Relaxed structures from a DFT study of gaseous SeH(NH2); name: amidohydridoselenium

They can include metastable forms and fragments. An ion may have rearranged or come apart. Learned potentials proposed many of the starting structures.

The neutral form of SeH(NH2) (3 H, 1 N and 1 Se atoms, singlet), relaxed in ωB97X-D3(BJ):
5
pbc="F F F"
Se 0.86 -0.282 -0.915
H 1.584 -0.725 0.293
N -0.706 0.324 -0.163
H -1.198 -0.416 0.319
H -0.541 1.098 0.466

The cation of SeH(NH2) (3 H, 1 N and 1 Se atoms, charge +1, doublet), relaxed in ωB97X-D3(BJ):
5
pbc="F F F"
Se 0.708 -0.785 -0.7
H 1.793 -0.135 0.053
N -0.571 0.13 0.069
H -1.532 -0.042 -0.201
H -0.399 0.832 0.778

The anion of SeH(NH2) (3 H, 1 N and 1 Se atoms, charge -1, doublet), relaxed in ωB97X-D3(BJ):
5
pbc="F F F"
Se 1.445 -1.057 -0.808
H 2.204 -0.593 0.362
N -1.566 0.535 0.421
H -0.807 -0.155 0.262
H -1.276 1.27 -0.237
